Relaxed structures from a DFT study of one CH4 molecule in amorphous SiO2 of low density

They can include metastable forms, forms that only their symmetry keeps from distorting, and reference structures, such as a clean host or a free molecule. Many lattices were held, and may come from another functional. Learned potentials proposed many of the starting structures, and made any amorphous part.

A cell of the film with one added CH4 (1 C, 4 H, 72 O and 36 Si atoms), relaxed in r2SCAN+rVV10:
113
Lattice="12.5069 0.0057 0.1266 0.0006 11.9632 -0.1631 0.1262 -0.1593 12.4645" pbc="T T T"
Si 3.218 4.605 -0.003
O 7.327 11.723 -0.038
O 10.293 1.206 0.18
Si 12.217 10.394 0.266
O 6.31 5.471 0.355
O 3.637 3.214 0.682
Si 6.966 1.218 0.776
Si 3.817 1.616 0.8
Si 7.536 6.368 0.905
O 0.531 11.609 0.856
Si 2.484 7.117 1.148
O 5.381 1.274 1.199
O 3.288 5.719 1.175
O 0.904 6.728 1.243
Si 12.126 5.754 1.27
O 11.218 9.62 1.278
Si 9.757 1.161 1.729
O 8.58 5.414 1.686
O 2.783 0.998 1.861
O 8.143 1.413 1.872
O 10.897 6.566 1.939
O 7.049 7.514 1.957
O 12.291 4.362 2.096
Si 1.565 0.004 2.224
O 10.091 11.715 2.301
O 2.942 8.064 2.365
O 10.536 2.346 2.475
O 8.751 9.446 2.515
Si 10.234 10.108 2.475
O 2.2 10.578 2.558
Si 9.665 5.929 2.785
Si 11.295 3.598 3.129
Si 7.922 8.197 3.148
O 0.731 0.741 3.386
Si 2.347 9.193 3.356
O 10.198 4.681 3.653
O 8.987 7.081 3.69
O 0.909 8.659 3.847
O 10.966 9.629 3.823
O 12.192 3.074 4.344
O 6.946 8.575 4.367
Si 0.325 1.657 4.64
O 3.298 9.448 4.621
Si 12.109 9.078 4.804
O 11.732 0.866 5.621
O 1.596 2.003 5.569
O 11.634 7.772 5.63
O 12.456 10.303 5.826
Si 6.735 8.939 5.929
O 9.928 11.027 5.887
O 7.361 10.422 6.149
Si 3.649 9.539 6.188
O 5.169 8.988 6.292
Si 11.43 11.484 6.267
O 3.479 11.064 6.729
O 7.566 7.912 6.904
Si 8.709 10.846 6.916
O 2.615 8.644 7.043
Si 1.735 2.454 7.115
Si 11.64 7.243 7.163
O 1.827 4.049 7.278
O 12.241 5.734 7.302
O 3.026 1.634 7.659
O 10.108 7.263 7.66
O 8.525 0.278 7.845
O 0.132 8.194 7.917
O 11.526 11.767 7.861
O 0.438 2.013 7.991
Si 8.774 8.104 7.998
O 9.116 9.69 7.986
Si 2.991 0.066 8.095
Si 0.994 5.19 8.062
Si 1.73 8.025 8.234
O 2.027 6.425 8.27
O 1.494 11.695 8.484
H 4.725 7.814 8.645
Si 0.127 0.619 8.755
H 4.387 9.573 8.791
H 6.027 8.966 8.973
C 4.975 8.741 9.159
O 3.979 11.826 9.167
Si 8.376 0.458 9.429
O 0.463 4.632 9.508
O 8.355 7.676 9.488
O 7.915 1.987 9.623
O 2.117 8.694 9.672
O 7.308 11.317 9.785
H 4.787 8.633 10.222
O 9.697 0.182 10.271
O 12.129 0.951 10.391
O 6.654 4.104 10.429
O 5.472 1.656 10.47
O 6.223 6.708 10.629
Si 4.543 0.349 10.729
Si 6.823 2.527 10.666
O 0.885 6.795 10.81
Si 7.535 7.647 10.862
Si 0.673 5.209 11.004
Si 1.721 8.125 11.142
Si 6.823 10.7 11.206
O 5.241 11.009 11.237
Si 10.918 0.305 11.286
O 4.353 4.884 11.277
Si 5.91 5.264 11.276
O 7.169 9.146 11.347
O 11.427 10.802 11.537
O 1.894 4.425 11.743
O 3.472 0.824 11.836
O 0.874 9.206 11.96
O 8.353 6.94 12.078
O 7.328 2.259 12.178
O 11.95 5.145 12.19
O 2.907 7.691 12.173

A cell of the film (72 O and 36 Si atoms), relaxed in r2SCAN+rVV10:
108
Lattice="12.5069 0.0057 0.1266 0.0006 11.9632 -0.1631 0.1262 -0.1593 12.4645" pbc="T T T"
O 10.547 1.334 0.123
Si 12.155 10.349 0.093
O 6.825 11.52 0.202
O 6.152 5.571 0.358
O 3.607 3.111 0.523
O 0.547 11.48 0.736
Si 6.813 1.12 0.838
Si 3.901 1.553 0.853
Si 7.427 6.404 0.899
O 3.152 5.637 1.094
Si 12.049 5.728 1.114
Si 2.401 7.071 1.112
O 11.196 9.555 1.133
O 0.81 6.72 1.155
Si 9.829 1.17 1.591
O 5.372 1.39 1.571
O 8.209 1.366 1.613
O 2.704 0.958 1.747
O 8.441 5.407 1.676
O 10.788 6.515 1.746
O 12.219 4.337 1.943
O 7.017 7.578 1.952
Si 1.53 11.885 1.974
O 10.149 11.704 2.126
O 2.88 7.968 2.362
O 8.781 9.469 2.441
Si 10.272 10.102 2.355
O 10.46 2.347 2.469
O 2.209 10.53 2.526
Si 9.61 5.919 2.692
Si 11.274 3.602 3.041
Si 7.952 8.242 3.109
O 0.649 0.656 3.277
Si 2.379 9.153 3.347
O 10.199 4.703 3.573
O 9.012 7.103 3.61
O 11.028 9.665 3.709
O 0.953 8.671 3.918
O 12.222 3.061 4.211
O 7.048 8.66 4.367
Si 0.275 1.611 4.524
O 3.409 9.398 4.561
Si 12.104 9.12 4.775
O 1.559 1.916 5.448
O 11.644 0.886 5.526
O 11.581 7.838 5.611
O 12.405 10.357 5.784
O 9.858 11.038 5.934
Si 6.821 8.889 5.951
Si 3.776 9.459 6.135
Si 11.371 11.526 6.23
O 5.252 8.815 6.306
O 7.341 10.384 6.316
O 3.734 10.987 6.691
O 7.696 7.834 6.849
Si 1.777 2.388 6.98
O 2.707 8.612 6.984
Si 8.715 10.802 7.045
O 1.87 3.987 7.127
O 12.327 5.727 7.149
Si 11.707 7.234 7.113
O 3.088 1.555 7.453
O 10.208 7.199 7.709
O 11.491 11.82 7.822
Si 3.019 -0.004 7.926
O 0.528 1.973 7.936
Si 1.058 5.141 7.917
O 0.238 8.151 7.862
O 8.525 0.185 8.047
Si 8.85 8.016 7.999
O 9.179 9.605 8.042
O 1.474 11.538 8.023
O 2.112 6.353 8.148
Si 1.839 7.958 8.162
Si 0.239 0.538 8.632
O 3.632 -0.093 9.392
O 0.488 4.596 9.356
O 8.338 7.543 9.445
Si 8.689 0.643 9.572
O 7.857 2.013 9.636
O 2.285 8.595 9.599
O 10.176 0.966 10.055
O 5.277 1.852 10.071
O 5.74 11.171 10.342
O 12.586 0.746 10.374
O 8.279 11.406 10.417
Si 4.66 0.403 10.482
O 6.645 4.137 10.508
Si 6.666 2.534 10.565
O 6.113 6.742 10.561
O 0.99 6.713 10.698
Si 7.476 7.612 10.791
Si 0.679 5.144 10.865
Si 1.744 8.085 11.047
Si 11.186 0.472 11.204
O 4.273 4.887 11.211
O 7.142 9.133 11.199
Si 7.034 10.725 11.179
Si 5.818 5.309 11.257
O 11.307 10.874 11.454
O 1.832 4.292 11.637
O 0.741 9.168 11.669
O 3.999 0.539 11.943
O 11.925 5.135 12.021
O 8.25 6.92 12.047
O 6.95 1.997 12.061
O 2.845 7.738 12.195
Si 3.272 4.364 12.373

A cell of the film with one added CH4 (1 C, 4 H, 72 O and 36 Si atoms), relaxed in r2SCAN+rVV10:
113
Lattice="12.318 -0.1508 -0.2036 -0.1481 12.188 0.2682 -0.2065 0.2695 12.4608" pbc="T T T"
O 3.63 2.751 0.294
O 5.885 11.702 0.324
Si 11.785 1.93 0.431
O 5.238 9.148 0.436
O 9.293 11.192 0.497
Si 12.052 7.132 0.585
O 1.071 2.353 0.729
O 6.135 2.019 0.815
O 10.883 3.184 0.842
O 3.434 11.031 0.825
Si 5.065 3.236 0.863
Si 10.449 4.712 1.014
O 11.817 5.59 1.025
Si 4.275 7.988 1.042
Si 10.819 11.349 1.048
O 11.304 0.66 1.336
O 5.167 6.961 1.877
O 3.229 8.734 2.049
O 0.004 8.116 2.119
Si 2.854 10.318 2.154
O 11.058 10.258 2.212
O 1.257 10.467 2.166
H 8.413 0.882 2.292
O 4.939 3.702 2.389
O 9.612 4.846 2.38
O 7.558 6.518 2.849
Si 0.073 9.562 2.79
H 6.959 0.154 3.023
C 8.034 0.312 3.142
Si 6.016 6.874 3.239
Si 8.421 5.232 3.371
O 7.374 3.989 3.533
O 3.425 10.99 3.505
H 8.388 11.531 3.456
Si 5.755 4.068 3.731
H 8.223 0.872 4.059
O 5.434 5.621 4.11
O 5.92 8.245 4.099
O 0.351 9.256 4.343
O 3.533 1.01 4.661
O 9.086 5.649 4.788
O 5.274 3.061 4.875
Si 3.094 11.613 4.964
O 1.549 11.305 5.413
Si 4.294 2.051 5.642
O 9.96 8.079 5.588
Si 6.342 8.501 5.654
Si 0.966 9.809 5.73
Si 8.968 6.806 5.891
O 7.065 9.938 5.857
O 7.424 7.336 6.006
O 4.032 10.856 6.058
O 2.254 8.964 6.3
O 3.191 2.931 6.449
O 9.586 10.556 6.446
O 7.684 0.142 6.628
O 5.195 1.141 6.617
O 4.973 8.465 6.552
O 12.039 9.596 6.556
Si 10.472 9.203 6.67
Si 3.722 9.468 6.856
Si 8.037 10.777 6.855
O 9.437 6.194 7.328
Si 6.427 0.669 7.519
Si 2.905 3.035 8.034
O 10.181 8.553 8.137
O 3.627 9.707 8.45
O 7.915 10.218 8.377
O 1.893 1.855 8.46
O 6.811 1.928 8.48
O 2.261 4.451 8.522
Si 9.387 7.203 8.599
O 4.329 2.821 8.758
O 5.818 11.618 8.76
O 7.797 7.406 8.869
Si 5.751 2.645 9.478
Si 6.777 10.519 9.489
O 2.179 11.609 9.541
Si 1.605 0.805 9.644
O 0.022 0.457 9.662
Si 3.067 10.307 9.84
O 6.128 9.098 9.915
O 6.315 4.077 9.989
Si 2.379 5.027 10.042
O 10.014 6.683 9.994
O 1.875 6.551 10.199
Si 6.958 7.745 10.207
O 3.926 5.01 10.416
O 9.634 12.27 10.476
O 5.912 6.617 10.621
O 2.201 9.153 10.573
Si 11.307 0.362 10.672
O 5.451 1.708 10.764
Si 5.439 5.122 10.885
O 4.222 10.828 10.854
O 7.405 11.064 10.864
O 2.06 1.441 11.08
O 1.617 4.042 11.086
O 11.305 1.85 11.329
Si 2.04 7.727 11.305
O 8.063 7.819 11.403
Si 9.452 6.991 11.497
Si 8.459 12.042 11.575
O 7.85 1.234 11.718
Si 2 2.77 12.033
Si 6.274 1.267 12.085
O 11.529 11.486 12.141
O 0.731 7.731 12.22
O 9.314 5.562 12.264
O 3.308 7.475 12.301
O 10.49 7.919 12.317
O 5.482 4.723 12.448
Si 4.553 10.894 12.43

A cell of the film with one added CH4 (1 C, 4 H, 72 O and 36 Si atoms), relaxed in r2SCAN+rVV10:
113
Lattice="12.318 -0.1508 -0.2036 -0.1481 12.188 0.2682 -0.2065 0.2695 12.4608" pbc="T T T"
O 3.632 2.743 0.272
O 5.882 11.698 0.297
Si 11.788 1.922 0.415
O 5.237 9.143 0.416
O 9.29 11.201 0.483
Si 12.051 7.119 0.569
O 1.073 2.347 0.71
O 6.135 2.008 0.801
Si 5.067 3.228 0.842
O 10.883 3.173 0.83
O 3.433 11.025 0.807
Si 10.449 4.701 1.002
O 11.817 5.578 1.011
Si 4.276 7.983 1.022
Si 10.82 11.342 1.027
O 11.314 0.649 1.32
O 5.17 6.957 1.856
O 3.23 8.727 2.03
O 0.002 8.102 2.104
Si 2.851 10.31 2.134
O 1.254 10.456 2.14
O 11.056 10.247 2.187
O 4.938 3.7 2.365
O 9.613 4.838 2.369
O 7.559 6.507 2.832
Si 0.071 9.553 2.768
Si 6.016 6.868 3.22
Si 8.418 5.221 3.357
O 7.37 3.979 3.518
O 3.416 10.982 3.487
Si 5.75 4.063 3.711
O 5.43 5.616 4.09
O 5.922 8.237 4.082
O 0.348 9.251 4.321
O 3.524 1.001 4.646
O 5.263 3.055 4.849
O 9.081 5.635 4.776
Si 3.088 11.603 4.947
H -0.058 6.572 5.233
O 1.545 11.293 5.399
Si 4.287 2.045 5.622
O 9.947 8.071 5.574
Si 6.343 8.489 5.639
H 1.239 5.454 5.725
Si 0.964 9.795 5.711
O 7.071 9.923 5.844
Si 8.963 6.793 5.878
O 7.417 7.319 5.992
O 4.031 10.848 6.039
C 0.355 5.996 6.064
H 11.925 5.137 6.223
O 2.255 8.953 6.278
O 3.186 2.928 6.427
O 9.59 10.545 6.436
O 4.972 8.457 6.535
O 12.039 9.578 6.539
O 7.681 0.131 6.599
O 5.196 1.138 6.593
Si 10.472 9.189 6.655
Si 3.721 9.46 6.836
Si 8.04 10.767 6.841
H 0.644 6.666 6.877
O 9.43 6.181 7.316
Si 6.428 0.663 7.495
Si 2.902 3.03 8.013
O 10.184 8.539 8.123
O 1.89 1.848 8.438
O 3.623 9.7 8.43
O 7.918 10.214 8.365
O 6.811 1.921 8.457
O 2.259 4.445 8.504
Si 9.386 7.192 8.585
O 4.328 2.815 8.733
O 5.82 11.614 8.74
O 7.796 7.403 8.854
Si 5.751 2.642 9.453
Si 6.778 10.515 9.473
O 2.174 11.601 9.522
O 0.018 0.453 9.64
Si 1.602 0.799 9.623
Si 3.062 10.3 9.82
O 6.129 9.094 9.899
O 6.314 4.076 9.959
Si 2.377 5.02 10.024
O 10.011 6.669 9.98
O 1.874 6.546 10.179
Si 6.957 7.739 10.191
O 3.924 5.003 10.4
O 9.631 12.267 10.456
O 5.908 6.613 10.601
O 2.196 9.146 10.554
Si 11.304 0.357 10.651
O 5.447 1.711 10.743
O 4.218 10.82 10.834
O 7.406 11.058 10.848
Si 5.439 5.115 10.862
O 2.058 1.435 11.059
O 1.615 4.037 11.068
O 11.305 1.843 11.313
Si 2.038 7.72 11.287
O 8.061 7.807 11.389
Si 9.45 6.978 11.484
Si 8.457 12.042 11.556
O 7.846 1.233 11.693
Si 2.001 2.764 12.013
Si 6.27 1.264 12.062
O 11.526 11.477 12.118
O 0.73 7.72 12.205
O 9.313 5.55 12.253
O 3.308 7.47 12.281
O 10.489 7.906 12.301
O 5.488 4.709 12.424
Si 4.55 10.888 12.409

A cell of the film with one added CH4 (1 C, 4 H, 72 O and 36 Si atoms), relaxed in r2SCAN+rVV10:
113
Lattice="12.318 -0.1508 -0.2036 -0.1481 12.188 0.2682 -0.2065 0.2695 12.4608" pbc="T T T"
O 3.632 2.765 0.279
O 5.867 11.727 0.317
Si 11.793 1.928 0.436
O 5.241 9.163 0.446
O 9.289 11.22 0.525
Si 12.046 7.126 0.582
O 1.077 2.361 0.727
O 6.145 2.055 0.772
O 10.883 3.178 0.842
Si 5.065 3.259 0.845
O 3.426 11.034 0.828
Si 10.446 4.704 1.016
O 11.813 5.584 1.02
Si 4.28 7.995 1.04
Si 10.822 11.352 1.064
O 11.327 0.659 1.351
O 5.174 6.973 1.879
O 3.222 8.73 2.042
O -0.02 8.109 2.12
Si 2.841 10.311 2.151
O 11.051 10.258 2.228
O 1.244 10.455 2.153
O 4.941 3.701 2.378
O 9.611 4.837 2.383
H 5.833 0.603 2.848
Si 0.065 9.554 2.792
O 7.56 6.511 2.857
H 7.135 11.78 2.954
Si 6.018 6.874 3.244
C 6.69 0.191 3.38
Si 8.419 5.222 3.375
O 7.368 3.982 3.536
O 3.401 10.974 3.508
Si 5.747 4.063 3.728
H 7.303 1.002 3.779
O 5.427 5.617 4.104
O 5.927 8.24 4.115
O 0.358 9.244 4.341
H 6.2 11.742 4.464
O 3.519 0.995 4.666
O 9.09 5.628 4.791
O 5.256 3.058 4.867
Si 3.088 11.597 4.969
O 1.546 11.289 5.43
Si 4.286 2.039 5.638
O 9.947 8.063 5.593
Si 6.342 8.471 5.678
Si 0.967 9.79 5.733
Si 8.964 6.782 5.896
O 7.074 9.896 5.918
O 7.414 7.294 6.013
O 4.035 10.833 6.053
O 2.253 8.943 6.304
O 3.179 2.919 6.441
O 9.594 10.542 6.457
O 7.689 0.129 6.626
O 5.195 1.129 6.609
O 4.966 8.437 6.564
O 12.039 9.569 6.556
Si 10.472 9.184 6.673
Si 3.721 9.45 6.859
Si 8.051 10.766 6.884
O 9.438 6.174 7.333
Si 6.432 0.669 7.512
Si 2.894 3.037 8.025
O 10.188 8.533 8.141
O 7.95 10.242 8.419
O 1.881 1.861 8.463
O 6.81 1.943 8.457
O 2.249 4.455 8.51
O 3.626 9.703 8.451
Si 9.387 7.188 8.6
O 4.324 2.832 8.74
O 5.833 11.628 8.771
O 7.798 7.413 8.859
Si 5.747 2.655 9.457
Si 6.789 10.53 9.509
O 2.185 11.614 9.533
Si 1.604 0.805 9.644
O 0.023 0.442 9.672
Si 3.064 10.307 9.838
O 6.133 9.106 9.91
O 6.308 4.082 9.983
Si 2.369 5.03 10.031
O 10.005 6.661 9.995
O 1.87 6.555 10.199
Si 6.956 7.748 10.195
O 3.917 5.009 10.401
O 9.635 12.256 10.488
O 5.896 6.626 10.589
O 2.19 9.158 10.571
Si 11.308 0.348 10.681
O 5.447 1.705 10.732
Si 5.428 5.133 10.869
O 4.217 10.824 10.857
O 7.402 11.058 10.897
O 2.061 1.441 11.079
O 1.609 4.042 11.074
O 11.309 1.837 11.336
Si 2.04 7.731 11.306
O 8.054 7.804 11.398
Si 9.444 6.978 11.496
Si 8.459 12.047 11.59
O 7.847 1.243 11.703
Si 2 2.776 12.025
Si 6.268 1.282 12.059
O 0.737 7.731 12.231
O 11.523 11.473 12.154
O 9.305 5.553 12.27
O 3.319 7.486 12.292
O 10.487 7.909 12.305
O 5.467 4.758 12.438
Si 4.546 10.904 12.432

A cell of the film with one added CH4 (1 C, 4 H, 72 O and 36 Si atoms), relaxed in r2SCAN+rVV10:
113
Lattice="12.318 -0.1508 -0.2036 -0.1481 12.188 0.2682 -0.2065 0.2695 12.4608" pbc="T T T"
O 3.633 2.756 0.295
O 5.884 11.7 0.318
Si 11.792 1.928 0.439
O 5.236 9.146 0.442
O 9.294 11.207 0.506
Si 12.051 7.127 0.585
O 1.077 2.355 0.734
O 6.134 2.01 0.822
O 3.433 11.032 0.825
Si 5.071 3.235 0.864
O 10.886 3.179 0.852
Si 10.45 4.707 1.017
O 11.818 5.585 1.024
Si 4.272 7.987 1.047
Si 10.823 11.348 1.051
O 11.318 0.656 1.344
O 5.161 6.957 1.882
O 0.003 8.114 2.116
O 3.227 8.737 2.053
Si 2.851 10.32 2.155
O 11.057 10.254 2.213
O 1.254 10.467 2.166
O 4.943 3.706 2.387
O 9.614 4.848 2.383
O 7.556 6.516 2.849
Si 0.072 9.558 2.789
H 2.358 5.038 2.967
Si 6.013 6.871 3.242
Si 8.419 5.231 3.372
O 7.374 3.986 3.533
O 3.421 10.991 3.507
H 2.254 6.715 3.572
Si 5.755 4.067 3.734
C 2.029 5.67 3.796
H 0.953 5.556 3.933
O 5.439 5.619 4.118
O 5.917 8.242 4.102
O 0.352 9.247 4.341
O 3.524 1.007 4.666
H 2.552 5.375 4.707
O 9.084 5.646 4.789
O 5.269 3.057 4.872
Si 3.089 11.609 4.967
O 1.545 11.297 5.415
Si 4.288 2.049 5.643
O 9.956 8.075 5.591
Si 6.34 8.494 5.658
Si 0.964 9.8 5.73
Si 8.965 6.801 5.894
O 7.065 9.929 5.864
O 7.42 7.328 6.01
O 4.029 10.849 6.058
O 2.252 8.955 6.299
O 3.188 2.934 6.449
O 9.585 10.551 6.45
O 7.676 0.136 6.618
O 5.188 1.138 6.62
O 4.97 8.458 6.555
O 12.037 9.588 6.556
Si 10.47 9.198 6.672
Si 3.719 9.462 6.856
Si 8.036 10.773 6.859
O 9.434 6.19 7.331
Si 6.424 0.667 7.518
Si 2.904 3.037 8.035
O 10.181 8.548 8.14
O 7.917 10.22 8.383
O 1.892 1.857 8.462
O 6.811 1.926 8.477
O 2.263 4.453 8.523
O 3.623 9.704 8.45
Si 9.385 7.199 8.602
O 4.33 2.822 8.754
O 5.82 11.618 8.765
O 7.795 7.406 8.871
Si 5.752 2.647 9.474
Si 6.78 10.519 9.495
O 2.182 11.611 9.542
Si 1.607 0.807 9.646
O 0.024 0.457 9.665
Si 3.065 10.306 9.84
O 6.13 9.098 9.919
O 6.317 4.08 9.98
Si 2.38 5.026 10.045
O 10.012 6.677 9.996
O 1.881 6.552 10.199
Si 6.956 7.742 10.209
O 3.926 5.001 10.424
O 9.636 12.272 10.479
O 5.905 6.617 10.617
O 2.196 9.154 10.574
Si 11.309 0.362 10.675
O 5.448 1.717 10.764
Si 5.441 5.119 10.883
O 4.221 10.822 10.856
O 7.412 11.06 10.869
O 2.063 1.442 11.082
O 1.615 4.043 11.088
O 11.311 1.848 11.336
Si 2.038 7.727 11.306
O 8.059 7.808 11.406
Si 9.45 6.983 11.5
Si 8.46 12.046 11.578
O 7.846 1.236 11.713
Si 2.003 2.772 12.035
Si 6.271 1.267 12.083
O 11.528 11.481 12.142
O 0.726 7.728 12.217
O 9.315 5.552 12.266
O 3.305 7.477 12.305
O 10.486 7.912 12.32
O 5.495 4.714 12.445
Si 4.551 10.89 12.431

A cell of the film with one added CH4 (1 C, 4 H, 72 O and 36 Si atoms), relaxed in r2SCAN+rVV10:
113
Lattice="12.318 -0.1508 -0.2036 -0.1481 12.188 0.2682 -0.2065 0.2695 12.4608" pbc="T T T"
O 3.577 2.74 0.275
O 5.834 11.703 0.322
Si 11.726 1.932 0.411
O 5.166 9.163 0.387
O 9.225 11.18 0.476
Si 11.984 7.165 0.561
O 1.017 2.321 0.72
O 6.087 2.026 0.812
Si 5.009 3.238 0.848
O 10.847 3.204 0.816
O 3.37 11.052 0.794
Si 10.405 4.73 0.983
O 11.769 5.615 0.985
Si 4.208 8.013 1.012
Si 10.748 11.353 1.03
O 11.218 0.671 1.313
O 5.12 6.988 1.825
O 3.185 8.766 2.04
O -0.061 8.132 2.105
Si 2.796 10.348 2.132
O 1.198 10.482 2.145
O 10.997 10.273 2.201
O 4.878 3.712 2.371
O 9.568 4.868 2.351
O 7.517 6.547 2.797
Si 0.014 9.58 2.775
Si 5.976 6.912 3.182
Si 8.374 5.266 3.336
O 7.323 4.027 3.509
O 3.361 11.043 3.475
Si 5.701 4.103 3.701
O 5.384 5.663 4.05
O 5.883 8.288 4.035
O 0.295 9.28 4.328
O 3.461 1.067 4.639
O 9.037 5.7 4.75
O 5.209 3.111 4.853
Si 3.027 11.669 4.933
O 1.483 11.349 5.378
Si 4.234 2.098 5.624
O 9.949 8.12 5.562
Si 6.309 8.578 5.583
Si 0.915 9.849 5.707
O 7.025 10.02 5.777
Si 8.935 6.862 5.85
O 7.406 7.433 5.946
O 3.967 10.922 6.031
O 2.212 9.01 6.266
H 4.78 5.8 6.359
O 9.54 10.595 6.432
O 3.141 2.968 6.455
O 4.944 8.549 6.485
O 11.999 9.641 6.547
O 7.638 0.187 6.613
O 5.146 1.181 6.581
Si 10.432 9.246 6.654
Si 3.68 9.524 6.815
Si 7.986 10.821 6.819
H 5.695 4.504 7.163
C 5.251 5.494 7.29
O 9.373 6.242 7.294
Si 6.366 0.702 7.495
H 6.038 6.194 7.56
Si 2.821 3.038 8.036
H 4.5 5.472 8.078
O 10.125 8.591 8.117
O 7.832 10.226 8.325
O 1.783 1.862 8.416
O 3.591 9.736 8.413
O 6.727 1.955 8.469
O 2.178 4.449 8.541
Si 9.327 7.241 8.574
O 5.755 11.641 8.722
O 4.211 2.768 8.806
O 7.736 7.435 8.85
Si 6.707 10.534 9.45
Si 5.661 2.641 9.483
O 2.122 11.624 9.497
O -0.043 0.442 9.645
Si 1.534 0.811 9.608
Si 3.019 10.33 9.802
O 6.061 9.113 9.888
O 6.219 4.075 9.989
O 9.953 6.718 9.969
Si 2.292 5.033 10.057
O 1.785 6.558 10.197
Si 6.888 7.758 10.187
O 3.838 5.028 10.442
O 2.161 9.165 10.527
O 9.575 12.272 10.459
O 5.842 6.626 10.597
Si 11.246 0.363 10.656
O 5.397 1.696 10.767
O 4.164 10.865 10.823
O 7.341 11.08 10.823
Si 5.361 5.134 10.879
O 2 1.453 11.04
O 1.536 4.051 11.105
O 11.251 1.854 11.306
Si 1.965 7.754 11.281
O 7.989 7.825 11.386
Si 9.386 7.009 11.475
Si 8.396 12.042 11.554
O 7.8 1.235 11.713
Si 1.941 2.762 12.021
Si 6.226 1.27 12.086
O 11.465 11.491 12.13
O 9.264 5.572 12.233
O 0.649 7.802 12.186
O 3.22 7.495 12.29
O 10.411 7.942 12.307
O 5.422 4.732 12.441
Si 4.49 10.916 12.4

A cell of the film with one added CH4 (1 C, 4 H, 72 O and 36 Si atoms), relaxed in r2SCAN+rVV10:
113
Lattice="12.318 -0.1508 -0.2036 -0.1481 12.188 0.2682 -0.2065 0.2695 12.4608" pbc="T T T"
O 5.778 4.454 0.117
O 3.714 2.761 0.425
O 5.966 11.71 0.451
Si 11.871 1.94 0.567
O 5.319 9.154 0.575
O 9.374 11.217 0.64
Si 12.131 7.137 0.715
O 1.155 2.367 0.864
O 6.216 2.02 0.953
Si 5.15 3.242 0.996
O 10.963 3.191 0.974
O 3.515 11.039 0.959
Si 10.53 4.718 1.146
O 11.898 5.596 1.154
Si 4.356 7.994 1.179
Si 10.904 11.361 1.185
O 11.396 0.67 1.474
O 5.244 6.964 2.014
O 0.071 8.124 2.248
O 3.309 8.743 2.182
Si 2.932 10.325 2.286
O 1.335 10.472 2.294
O 11.139 10.27 2.35
O 5.02 3.712 2.52
O 9.696 4.857 2.513
H 2.568 5.646 2.892
Si 0.151 9.568 2.922
O 7.639 6.524 2.981
Si 6.096 6.877 3.375
Si 8.5 5.237 3.501
O 3.499 10.996 3.639
O 7.456 3.992 3.657
Si 5.837 4.071 3.864
C 2.225 5.879 3.904
H 1.147 6.045 3.892
O 5.995 8.247 4.235
O 5.526 5.623 4.251
H 2.728 6.779 4.262
O 0.434 9.255 4.473
H 2.462 5.044 4.566
O 3.604 1.014 4.799
O 9.163 5.649 4.92
O 5.354 3.06 5.003
Si 3.169 11.616 5.099
O 1.625 11.305 5.55
O 10.034 8.079 5.72
Si 4.37 2.055 5.775
Si 6.419 8.5 5.791
Si 1.044 9.807 5.862
Si 9.044 6.805 6.023
O 7.143 9.935 5.998
O 7.499 7.334 6.14
O 4.109 10.856 6.19
O 2.332 8.962 6.433
O 3.27 2.943 6.579
O 9.664 10.557 6.579
O 7.757 0.143 6.75
O 5.049 8.464 6.688
O 5.267 1.143 6.753
Si 10.548 9.203 6.801
O -0.202 9.743 6.89
Si 3.799 9.469 6.99
Si 8.116 10.78 6.991
O 9.513 6.194 7.46
Si 6.505 0.675 7.649
Si 2.984 3.045 8.166
O 10.258 8.553 8.269
O 8.001 10.23 8.516
O 1.972 1.865 8.593
O 6.891 1.936 8.607
O 3.704 9.713 8.583
O 2.342 4.462 8.654
Si 9.463 7.204 8.73
O 4.41 2.83 8.886
O 5.903 11.628 8.898
O 7.874 7.411 8.999
Si 5.833 2.656 9.606
Si 6.862 10.528 9.628
O 2.265 11.62 9.675
O 0.105 0.461 9.797
Si 1.688 0.815 9.777
O 6.211 9.107 10.048
Si 3.148 10.315 9.973
O 6.397 4.088 10.113
O 10.091 6.681 10.123
Si 2.461 5.036 10.175
O 1.959 6.561 10.332
Si 7.038 7.752 10.339
O 4.008 5.016 10.551
O 9.718 12.278 10.612
O 2.28 9.163 10.708
Si 11.391 0.368 10.807
O 5.991 6.625 10.755
O 5.531 1.723 10.894
Si 5.522 5.128 11.016
O 4.305 10.83 10.988
O 7.493 11.068 11.004
O 2.142 1.452 11.213
O 1.698 4.053 11.219
Si 2.123 7.736 11.44
O 11.393 1.856 11.464
O 8.144 7.824 11.533
Si 9.532 6.994 11.627
Si 8.542 12.054 11.711
O 7.928 1.245 11.844
Si 6.352 1.276 12.214
Si 2.083 2.782 12.166
O 11.609 11.491 12.277
O 9.393 5.566 12.397
O 3.392 7.483 12.435
O 0.816 7.738 12.357
O 10.573 7.923 12.44
Si 4.634 10.899 12.564
